Relaxed structures from a DFT study of an ordered monolayer of the alkyne C20H38 (R-C≡CH → RCC* + ½ H2, R = octadecyl) on bare Au(111)

They can include metastable forms, forms that only their symmetry keeps from distorting, and reference structures, such as a clean host or a free molecule. Many lattices were held, and may come from another functional. Learned potentials proposed many of the starting structures, and made any amorphous part.

A slab (28 Au, 40 C and 74 H atoms), relaxed in rev-vdW-DF2 with the first 14 atoms held:
142
Lattice="-7.2484 2.5109 0 -5.7987 -5.0219 0 0 0 54" pbc="T T F"
Au -8.698 -3.348 1
Au -5.799 -3.348 1
Au -10.148 -0.837 1
Au -7.248 -0.837 1
Au -4.349 -0.837 1
Au -1.45 -0.837 1
Au -5.799 1.674 1
Au -7.248 -4.185 3.367
Au -11.598 -1.674 3.367
Au -8.698 -1.674 3.367
Au -5.799 -1.674 3.367
Au -2.899 -1.674 3.367
Au -7.248 0.837 3.367
Au -4.349 0.837 3.367
Au -10.14 -2.541 5.715
Au -8.684 -0.021 5.714
Au -0.004 0 5.732
Au -7.244 -2.536 5.757
Au -4.316 -2.542 5.801
Au -5.795 -0.058 5.763
Au -2.931 -0.042 5.8
Au -5.819 -3.427 8.144
Au -10.122 -0.87 8.117
Au -5.776 1.647 8.102
Au -8.714 -3.514 8.162
Au -1.403 -0.87 8.154
Au -7.163 -0.775 8.168
Au -4.314 -0.851 8.434
C -8.701 -1.659 9.513
C -4.792 -2.357 9.808
C -8.406 -2.029 10.667
C -4.629 -2.961 10.88
H -1.996 0.37 11.308
H -5.543 1.823 11.255
H -7.189 2.175 11.784
C -7.991 -2.585 11.936
H -3.613 0.789 11.864
H -6.895 -2.446 12.031
C -8.34 -4.08 12.082
C -4.341 -3.709 12.087
C -11.926 -2.705 12.053
H -10.51 -1.085 12.308
H -8.446 -2.016 12.772
H -4.871 -3.255 12.948
H -5.611 -0.375 12.858
H -1.99 -1.652 12.953
H -7.241 0.071 13.37
C -5.829 1.711 13.426
H -3.615 -1.201 13.468
C -2.206 0.434 13.48
C -6.171 0.232 13.597
H -6.932 -4.422 13.691
H -10.558 -3.158 13.665
C -2.545 -1.038 13.69
H -8.551 -3.981 14.23
H -12.181 -2.735 14.195
H -5.666 -2.354 14.574
H -9.273 -1.102 14.635
C -5.865 -0.247 15.021
H -7.283 -1.886 15.096
C -2.234 -1.514 15.109
H -3.646 -3.155 15.153
H -4.793 -0.078 15.238
C -6.208 -1.711 15.294
H -8.412 1.169 15.329
C -9.822 -0.469 15.36
H -6.414 0.392 15.741
H -2.789 -0.883 15.833
H -5.599 -4.255 16.243
H -9.224 -3.021 16.288
C -5.873 -2.161 16.716
H -7.235 -3.846 16.757
H -10.863 -2.614 16.797
C -9.497 -0.932 16.778
H -4.806 -1.958 16.925
C -6.169 -3.641 16.97
C -9.797 -2.411 17.016
H -8.432 -0.731 16.997
H -6.44 -1.544 17.442
H -10.07 -0.321 17.504
H -3.372 0.061 17.942
H -6.987 1.345 17.905
C -5.835 -4.1 18.389
C -9.468 -2.875 18.433
H -1.382 -0.776 18.411
H -5.015 0.451 18.45
H -4.771 -3.886 18.606
C -7.567 1.949 18.631
H -8.405 -2.662 18.653
C -3.952 0.664 18.669
H -6.413 -3.496 19.116
H -10.048 -2.272 19.16
H -3.314 -1.881 19.606
H -6.93 -0.599 19.571
H -4.96 -1.495 20.107
H -8.577 -0.214 20.071
C -3.621 0.205 20.088
C -7.238 1.489 20.051
C -3.898 -1.277 20.328
C -7.515 0.005 20.293
H -2.558 0.423 20.306
H -6.175 1.706 20.271
H -0.571 -0.42 20.776
H -4.202 0.809 20.813
H -6.876 -2.539 21.242
H -10.505 -1.306 21.276
H -8.523 -2.157 21.745
C -3.57 -1.73 21.75
C -7.188 -0.45 21.715
H -4.903 -3.436 21.78
H -6.127 -0.228 21.937
C -3.841 -3.213 21.998
C -7.462 -1.934 21.963
H -2.509 -1.506 21.971
H -7.775 0.154 22.435
H -4.157 -1.126 22.47
H -6.798 -4.467 22.918
H -10.424 -3.232 22.954
H -8.446 -4.101 23.422
C -7.127 -2.382 23.387
C -10.755 -1.147 23.421
H -6.274 2.156 23.458
C -7.387 -3.867 23.639
H -6.067 -2.153 23.603
H -9.695 -0.918 23.635
C -11.014 -2.632 23.674
H -4.092 -3.055 24.142
H -7.713 -1.781 24.109
H -4.528 -0.149 24.615
H -8.141 1.124 24.58
C -7.045 -4.312 25.062
C -10.672 -3.074 25.098
H -2.533 -1.051 25.164
H -6.164 0.191 25.209
H -5.992 -4.057 25.274
H -9.618 -2.82 25.308
C -1.474 -0.783 25.296
C -5.103 0.456 25.334
H -7.646 -3.728 25.783
H -11.271 -2.487 25.817
H -4.798 0.151 26.347
H -8.423 1.423 26.311

A slab (28 Au atoms), relaxed in rev-vdW-DF2 with the first 14 atoms held:
28
Lattice="-7.2484 2.5109 0 -5.7987 -5.0219 0 0 0 54" pbc="T T F"
Au -8.698 -3.348 1
Au -5.799 -3.348 1
Au -10.148 -0.837 1
Au -7.248 -0.837 1
Au -4.349 -0.837 1
Au -1.45 -0.837 1
Au -5.799 1.674 1
Au -7.248 -4.185 3.367
Au -11.597 -1.674 3.367
Au -8.698 -1.674 3.367
Au -5.799 -1.674 3.367
Au -2.899 -1.674 3.367
Au -7.248 0.837 3.367
Au -4.349 0.837 3.367
Au -10.146 -2.522 5.759
Au -7.246 -2.521 5.76
Au -4.346 -2.521 5.76
Au -8.694 -0.011 5.76
Au -5.795 -0.012 5.759
Au -2.896 -0.014 5.759
Au -7.243 2.498 5.76
Au -8.696 -3.367 8.198
Au -5.796 -3.368 8.197
Au -10.145 -0.857 8.197
Au -7.246 -0.857 8.197
Au -4.346 -0.857 8.197
Au -1.448 -0.857 8.198
Au -5.799 1.654 8.198

A slab (28 Au, 40 C and 74 H atoms), relaxed in rev-vdW-DF2 with the first 14 atoms held:
142
Lattice="-7.2484 2.5109 0 -5.7987 -5.0219 0 0 0 54" pbc="T T F"
Au -8.698 -3.348 1
Au -5.799 -3.348 1
Au -10.148 -0.837 1
Au -7.248 -0.837 1
Au -4.349 -0.837 1
Au -1.45 -0.837 1
Au -5.799 1.674 1
Au -7.248 -4.185 3.367
Au -11.598 -1.674 3.367
Au -8.698 -1.674 3.367
Au -5.799 -1.674 3.367
Au -2.899 -1.674 3.367
Au -7.248 0.837 3.367
Au -4.349 0.837 3.367
Au -7.261 -2.52 5.743
Au -4.363 -2.54 5.739
Au -8.697 -0.014 5.715
Au -5.787 -0.003 5.727
Au -2.857 -0.017 5.762
Au -7.231 2.49 5.77
Au -10.161 -2.579 5.852
Au -7.208 -0.852 8.041
Au -5.69 -3.271 8.132
Au -10.145 -0.82 8.135
Au -4.3 -0.793 8.126
Au -1.495 -0.836 8.168
Au -8.744 -3.288 8.288
Au -5.707 1.721 8.481
C -7.241 0.81 9.649
C -7.082 -3.406 9.686
C -7.624 0.251 10.701
C -7.157 -3.685 10.891
H -9.667 -1.678 11.23
H -3.25 -0.483 11.489
H -10.172 -0.071 11.758
C -8.023 -0.43 11.921
H -7.36 -1.309 12.042
C -9.494 -0.907 12.003
H -3.777 1.113 12.01
C -7.437 -4.238 12.194
C -3.094 0.285 12.268
H -0.949 -0.063 12.381
H -7.816 0.23 12.787
H -11.49 -2.714 12.88
H -7.254 -3.506 13.004
H -5.089 -1.493 13.074
H -4.689 -3.597 13.391
C -9.804 -1.451 13.403
H -9.114 -2.284 13.634
C -11.247 -1.919 13.614
H -5.531 0.134 13.594
C -3.409 -0.258 13.653
C -4.854 -0.71 13.821
H -2.73 -1.099 13.887
H -9.575 -0.668 14.154
H -3.187 0.521 14.41
H -7.407 1.345 14.598
H -6.828 -2.456 14.743
C -11.496 -2.425 15.042
H -6.38 -4.553 15.109
C -5.123 -1.224 15.231
H -10.804 -3.26 15.26
H -7.249 -0.823 15.256
C -7.134 2.145 15.314
H -4.441 -2.067 15.45
C -6.562 -1.663 15.468
H -11.227 -1.626 15.76
H -4.86 -0.432 15.961
H -9.048 0.354 16.268
H -8.468 -3.454 16.401
C -7.368 1.636 16.74
H -2.26 -0.531 16.769
C -6.799 -2.173 16.885
H -8.935 -1.83 16.902
H -6.662 0.813 16.959
C -8.802 1.158 16.99
H -6.093 -2.997 17.101
C -8.227 -2.65 17.124
H -7.121 2.439 17.462
H -6.552 -1.371 17.609
H -10.71 -0.652 17.926
H -4.313 0.561 18.06
H -3.942 -1.54 18.422
C -9.048 0.649 18.413
C -8.458 -3.158 18.543
H -10.597 -2.84 18.556
C -3.229 -2.355 18.649
H -8.335 -0.166 18.641
H -7.741 -3.971 18.764
C -4.083 1.369 18.781
H -1.569 -1.056 19.137
H -8.224 -2.35 19.264
H -5.132 -4.173 19.587
H -5.968 -0.441 19.716
C -3.476 -2.864 20.071
H -5.621 -2.551 20.081
C -4.315 0.863 20.202
H -6.455 1.177 20.218
C -4.904 -3.362 20.307
H -10.009 -1.164 20.302
H -3.595 0.054 20.426
C -5.738 0.365 20.44
H -3.251 -2.055 20.794
H -9.883 -3.348 20.921
H -1.013 -0.143 21.263
H -7.638 -1.435 21.377
C -5.141 -3.87 21.73
H -7.283 -3.542 21.768
C -5.97 -0.147 21.86
H -8.109 0.187 21.88
C -6.568 -4.358 21.983
H -11.677 -2.175 21.953
H -5.259 -0.965 22.077
C -7.399 -0.632 22.101
H -4.901 -3.063 22.45
H -5.728 0.656 22.583
H -9.305 -2.429 23.039
H -2.668 -1.134 22.957
C -0.987 0.153 23.407
C -7.636 -1.144 23.521
H -9.774 -0.805 23.536
H -3.127 0.486 23.482
H -7.524 1.844 23.613
H -6.93 -1.968 23.736
C -2.41 -0.333 23.678
C -9.066 -1.624 23.762
H -6.531 -4.068 24.129
H -7.39 -0.344 24.246
H -4.327 -2.115 24.638
H -5.198 1.601 24.684
C -2.608 -0.857 25.101
C -9.31 -2.134 25.183
H -11.47 -1.815 25.268
H -4.757 -0.516 25.273
H -9.14 0.835 25.285
H -8.595 -2.948 25.399
C -10.739 -2.627 25.404
C -4.033 -1.341 25.366
H -2.343 -0.064 25.825
H -9.077 -1.33 25.906
H -10.879 -3.036 26.417
H -4.14 -1.771 26.374

A slab (28 Au atoms), relaxed in rev-vdW-DF2 with the first 14 atoms held:
28
Lattice="-2.8994 10.0437 0 -4.3491 -2.5109 0 0 0 54" pbc="T T F"
Au -4.349 -0.837 1
Au -1.45 -0.837 1
Au -2.899 1.674 1
Au -4.349 4.185 1
Au -1.45 4.185 1
Au -5.799 6.696 1
Au -2.899 6.696 1
Au -2.899 -1.674 3.367
Au -4.349 0.837 3.367
Au -1.45 0.837 3.367
Au -5.799 3.348 3.367
Au -2.899 3.348 3.367
Au -4.349 5.859 3.367
Au -2.899 8.37 3.367
Au -2.878 0.004 5.748
Au -4.328 2.516 5.75
Au -1.429 2.516 5.75
Au -5.783 5.026 5.747
Au -2.882 5.027 5.748
Au -7.229 7.538 5.745
Au -4.33 7.537 5.751
Au -4.311 -0.826 8.166
Au -2.867 1.68 8.17
Au -4.322 4.189 8.17
Au -1.423 4.19 8.167
Au -5.762 6.704 8.171
Au -2.87 6.703 8.168
Au -4.309 9.216 8.17
